Relaxed structures: Pmmn Cu3Al(100) on P63/mmc Ti3SiC2(0001)

2 cells of Cu3Al(100) on 6 of Ti3SiC2(0001), with [010] along [1-100]; the film is strained by +4.2% and +2.2% in the plane and −1.6% along its normal. The learned potential PET-MAD placed the film on the substrate, for up to three pairs of terminations. DFT then relaxed up to 6 Å on each side of the interface, with the rest of the substrate held and the rest of the film rigid, and the same atoms of each slab alone.

The strained slab of Pmmn Cu3Al(100) alone (12 Al and 36 Cu atoms), relaxed in r2SCAN+rVV10:
48
Lattice="0 5.3107 0 -9.1984 0 0 0 0 24" pbc="T T F"
Al -9.18 0.456 6.864
Al -4.581 0.456 6.863
Cu -6.893 1.779 6.931
Cu -2.294 1.778 6.931
Cu -9.196 3.111 6.944
Cu -4.596 3.111 6.943
Cu -6.893 4.443 6.931
Cu -2.294 4.444 6.931
Cu -5.347 1.769 8.945
Cu -0.748 1.769 8.945
Al -7.638 3.111 8.945
Al -3.038 3.111 8.945
Cu -5.347 4.453 8.945
Cu -0.748 4.454 8.945
Cu -7.644 0.456 8.967
Cu -3.046 0.455 8.967
Al -9.192 0.456 10.985
Al -4.593 0.456 10.985
Cu -6.884 1.789 10.982
Cu -2.285 1.788 10.982
Cu -4.608 3.111 10.979
Cu -0.01 3.111 10.979
Cu -6.884 4.434 10.982
Cu -2.285 4.434 10.982
Cu -7.641 0.456 13.018
Cu -3.042 0.456 13.018
Cu -5.347 1.779 13.018
Cu -0.748 1.779 13.018
Al -7.632 3.112 13.021
Al -3.033 3.112 13.021
Cu -5.348 4.442 13.018
Cu -0.749 4.442 13.018
Cu -9.176 3.111 15.04
Cu -4.577 3.111 15.04
Al -9.181 0.457 15.063
Al -4.582 0.457 15.063
Cu -6.873 1.794 15.05
Cu -2.274 1.794 15.05
Cu -6.878 4.43 15.051
Cu -2.278 4.43 15.051
Cu -7.637 0.457 17.069
Cu -3.038 0.457 17.069
Cu -5.333 1.79 17.075
Cu -0.734 1.79 17.075
Cu -5.336 4.432 17.074
Cu -0.737 4.432 17.074
Al -7.639 3.111 17.152
Al -3.04 3.111 17.152

The interface (12 Al, 24 C, 36 Cu, 12 Si and 36 Ti atoms), relaxed in r2SCAN+rVV10:
120
Lattice="0 5.3107 0 -9.1984 0 0 0 0 40.96" pbc="T T F"
Ti -7.668 0.885 6.54
Ti -4.601 0.885 6.54
Ti -1.535 0.885 6.54
Ti -6.135 3.54 6.54
Ti -3.068 3.54 6.54
Ti -0.002 3.54 6.54
C -6.133 1.769 7.585
C -3.067 1.769 7.585
C -0.001 1.769 7.585
C -7.666 4.424 7.585
C -4.6 4.424 7.585
C -1.534 4.424 7.585
Ti -6.134 0 8.898
Ti -3.068 0 8.898
Ti -0.002 0 8.898
Ti -7.667 2.656 8.898
Ti -4.601 2.656 8.898
Ti -1.535 2.656 8.898
C -7.665 0.884 10.175
C -4.599 0.884 10.175
C -1.533 0.884 10.175
C -6.132 3.539 10.175
C -3.066 3.539 10.175
C 0 3.539 10.175
Ti -6.132 1.77 11.274
Ti -3.066 1.77 11.274
Ti 0 1.77 11.274
Ti -7.665 4.426 11.274
Ti -4.599 4.426 11.274
Ti -1.533 4.426 11.274
Si -6.132 0 13.297
Si -3.066 0 13.297
Si 0 0 13.297
Si -7.665 2.655 13.297
Si -4.599 2.655 13.297
Si -1.533 2.655 13.297
Ti -6.132 1.77 15.321
Ti -3.066 1.77 15.321
Ti 0 1.77 15.321
Ti -7.665 4.426 15.321
Ti -4.599 4.426 15.321
Ti -1.533 4.426 15.321
C -7.665 0.885 16.43
C -4.599 0.885 16.43
C -1.533 0.885 16.43
C -6.132 3.541 16.43
C -3.066 3.541 16.43
C 0 3.541 16.43
Ti -3.066 0.006 17.699
Ti -7.666 2.661 17.7
Ti -4.595 2.651 17.7
Ti -1.538 2.651 17.701
Ti -9.193 5.308 17.701
Ti -6.139 5.308 17.7
C -6.133 1.771 18.989
C -3.067 1.768 18.997
C -0.002 1.772 18.993
C -7.666 4.426 18.997
C -4.599 4.424 18.987
C -1.533 4.424 18.987
Ti -7.665 0.919 20.085
Ti -4.625 0.87 20.078
Ti -1.511 0.867 20.081
Ti -6.111 3.532 20.08
Ti -0.022 3.536 20.081
Ti -3.066 3.572 20.076
Si -4.319 2.493 22.115
Si -1.801 2.477 22.11
Si -7.668 2.971 22.127
Si -8.928 5.193 22.142
Si -6.396 5.179 22.132
Si -3.09 0.273 22.158
Cu -7.679 1.74 24.126
Cu -7.68 4.409 24.15
Cu -5.407 0.371 24.195
Cu -0.764 0.388 24.184
Cu -3.074 1.722 24.15
Cu -3.086 4.434 24.193
Al -5.42 3.07 24.256
Al -0.754 3.089 24.265
Al -8.428 0.428 26.248
Cu -6.154 1.725 26.217
Cu -1.559 1.699 26.217
Cu -8.43 3.087 26.236
Cu -3.783 3.078 26.211
Cu -6.169 4.366 26.246
Cu -1.562 4.398 26.232
Al -3.876 0.434 26.257
Cu -5.417 0.4 28.277
Cu -0.778 0.402 28.277
Cu -3.069 1.741 28.278
Cu -7.666 1.757 28.266
Al -0.796 3.05 28.261
Al -5.357 3.051 28.26
Cu -7.674 4.395 28.285
Cu -3.076 4.411 28.273
Al -8.425 0.409 30.313
Al -3.825 0.409 30.313
Cu -6.14 1.74 30.31
Cu -1.541 1.74 30.31
Cu -8.433 3.065 30.31
Cu -3.834 3.065 30.31
Cu -6.139 4.388 30.31
Cu -1.54 4.388 30.31
Cu -5.369 0.408 32.333
Cu -0.769 0.408 32.333
Cu -7.67 1.728 32.343
Cu -3.071 1.728 32.343
Cu -7.665 4.402 32.343
Cu -3.066 4.402 32.343
Al -5.374 3.065 32.355
Al -0.775 3.065 32.355
Al -8.431 0.409 34.444
Al -3.832 0.409 34.444
Cu -6.128 1.73 34.366
Cu -1.529 1.73 34.366
Cu -8.429 3.065 34.361
Cu -3.83 3.065 34.361
Cu -6.125 4.398 34.367
Cu -1.526 4.398 34.367
